Relaxed structures: P4mm BaTiO3(100) on P4/nmm ThOSe(001)

1 cell of BaTiO3(100) on 1 of ThOSe(001), with [001] along [100]; the film is strained by +1.4% and −0.2% in the plane and −0.1% along its normal. The learned potential PET-MAD placed the film on the substrate, for up to three pairs of terminations. DFT then relaxed up to 6 Å on each side of the interface, with the rest of the substrate held and the rest of the film rigid, and the same atoms of each slab alone.

The interface (5 Ba, 23 O, 8 Se, 8 Th and 5 Ti atoms), relaxed in r2SCAN+rVV10:
49
Lattice="4.0301 0 0 0 4.0301 0 0 0 60.48" pbc="T T F"
Se 2.012 0.003 6.952
Th 0 2.014 8.236
O 2.018 2.016 9.531
O 0.004 4.029 9.53
Th 2.015 0.001 10.853
Se 0 2.015 12.061
Se 2.015 0 14.003
Th 0 2.015 15.226
O 0 0 16.552
O 2.015 2.015 16.552
Th 2.015 0 17.878
Se 0 2.015 19.102
Se 2.015 0 21.044
Th 0 2.015 22.268
O 0 0 23.594
O 2.015 2.015 23.594
Th 2.015 0 24.92
Se 0 2.015 26.144
Se 2.015 0 28.086
Th 0 2.014 29.304
O 2.019 2.013 30.622
O 0.002 4.026 30.622
Th 2.013 0.002 31.946
Se 0.001 2.013 33.155
O 2.104 1.848 35.797
O 0.16 3.934 35.798
Ti 0.302 1.706 35.892
Ba 2.246 3.792 37.712
O 0.159 1.85 37.783
Ti 0.294 1.713 39.774
O 2.145 1.829 39.761
O 0.181 3.894 39.761
O 0.169 1.838 41.736
Ba 2.249 3.79 41.735
Ti 0.291 1.711 43.721
O 2.147 1.848 43.722
O 0.179 3.896 43.722
O 0.169 1.838 45.708
Ba 2.249 3.79 45.707
Ti 0.291 1.711 47.693
O 2.147 1.848 47.694
O 0.179 3.896 47.694
O 0.17 1.839 49.66
Ba 2.247 3.791 49.653
Ti 0.263 1.741 51.697
O 2.172 1.818 51.684
O 0.189 3.867 51.684
Ba 2.25 3.787 53.534
O 0.167 1.841 53.584

The strained slab of P4mm BaTiO3(100) alone (5 Ba, 15 O and 5 Ti atoms), relaxed in r2SCAN+rVV10:
25
Lattice="4.0301 0 0 0 4.0301 0 0 0 32" pbc="T T F"
O 2.097 1.862 7.111
O 0.145 3.94 7.11
Ti 0.295 1.712 7.222
Ba 2.243 3.794 9.005
O 0.17 1.838 9.091
Ti 0.299 1.707 11.091
O 2.149 1.824 11.076
O 0.184 3.889 11.076
Ba 2.253 3.785 13.049
O 0.172 1.833 13.05
Ti 0.295 1.705 15.036
O 2.151 1.843 15.036
O 0.182 3.891 15.037
O 0.172 1.833 17.023
Ba 2.253 3.785 17.022
Ti 0.295 1.705 19.008
O 2.151 1.843 19.008
O 0.182 3.891 19.009
O 0.174 1.833 20.974
Ba 2.251 3.786 20.967
Ti 0.267 1.735 23.012
O 2.176 1.813 22.998
O 0.193 3.861 22.998
Ba 2.254 3.781 24.848
O 0.171 1.835 24.899

The interface (5 Ba, 23 O, 8 Se, 8 Th and 5 Ti atoms), relaxed in r2SCAN+rVV10:
49
Lattice="4.0301 0 0 0 4.0301 0 0 0 60.48" pbc="T T F"
Se 2.012 0.003 6.65
Th 0 2.014 7.934
O 2.018 2.016 9.229
O 0.004 4.029 9.228
Th 2.015 0.001 10.551
Se 0 2.015 11.758
Se 2.015 0 13.7
Th 0 2.015 14.924
O 0 0 16.25
O 2.015 2.015 16.25
Th 2.015 0 17.576
Se 0 2.015 18.8
Se 2.015 0 20.742
Th 0 2.015 21.966
O 0 0 23.292
O 2.015 2.015 23.292
Th 2.015 0 24.618
Se 0 2.015 25.841
Se 2.015 0 27.784
Th 0.001 2.014 28.98
O 2.017 2.013 30.313
O 0.002 4.028 30.318
Th 2.017 4.029 31.614
Se 0.003 2.015 32.944
Ba 0.061 0.135 36.127
O 2.021 2.216 36.103
O 2.041 0.207 38
Ti 2.109 2.12 37.974
O 4.024 2.189 38.006
Ba 0.061 0.138 40.017
O 2.02 2.211 40.03
O 2.027 0.24 41.985
Ti 2.139 2.084 41.984
O 3.995 2.222 41.985
Ba 0.068 0.134 43.97
O 2.017 2.212 43.971
O 2.027 0.24 45.958
Ti 2.139 2.084 45.957
O 3.995 2.222 45.957
Ba 0.068 0.134 47.943
O 2.017 2.212 47.944
O 2.024 0.244 49.917
Ti 2.143 2.083 49.9
O 3.99 2.208 49.917
O 2.016 2.216 51.899
Ba 0.062 0.137 51.985
Ti 2.141 2.088 53.773
O 1.992 0.29 53.893
O 3.942 2.239 53.892

The strained slab of P4mm BaTiO3(100) alone (5 Ba, 15 O and 5 Ti atoms), relaxed in r2SCAN+rVV10:
25
Lattice="4.0301 0 0 0 4.0301 0 0 0 32" pbc="T T F"
Ba 0.073 0.123 7.15
O 2.027 2.2 7.096
O 2.048 0.196 9.003
Ti 2.119 2.105 8.986
O 0.001 2.179 9.003
Ba 0.07 0.126 11.033
O 2.028 2.198 11.018
O 2.035 0.228 12.992
Ti 2.147 2.072 12.991
O 4.004 2.21 12.991
Ba 0.076 0.122 14.977
O 2.025 2.2 14.978
O 2.035 0.228 16.964
Ti 2.147 2.072 16.963
O 4.004 2.21 16.964
Ba 0.076 0.122 18.949
O 2.025 2.2 18.95
O 2.032 0.232 20.923
Ti 2.151 2.071 20.907
O 3.998 2.196 20.924
O 2.024 2.204 22.905
Ba 0.07 0.125 22.991
Ti 2.15 2.076 24.779
O 2 0.278 24.899
O 3.95 2.227 24.898
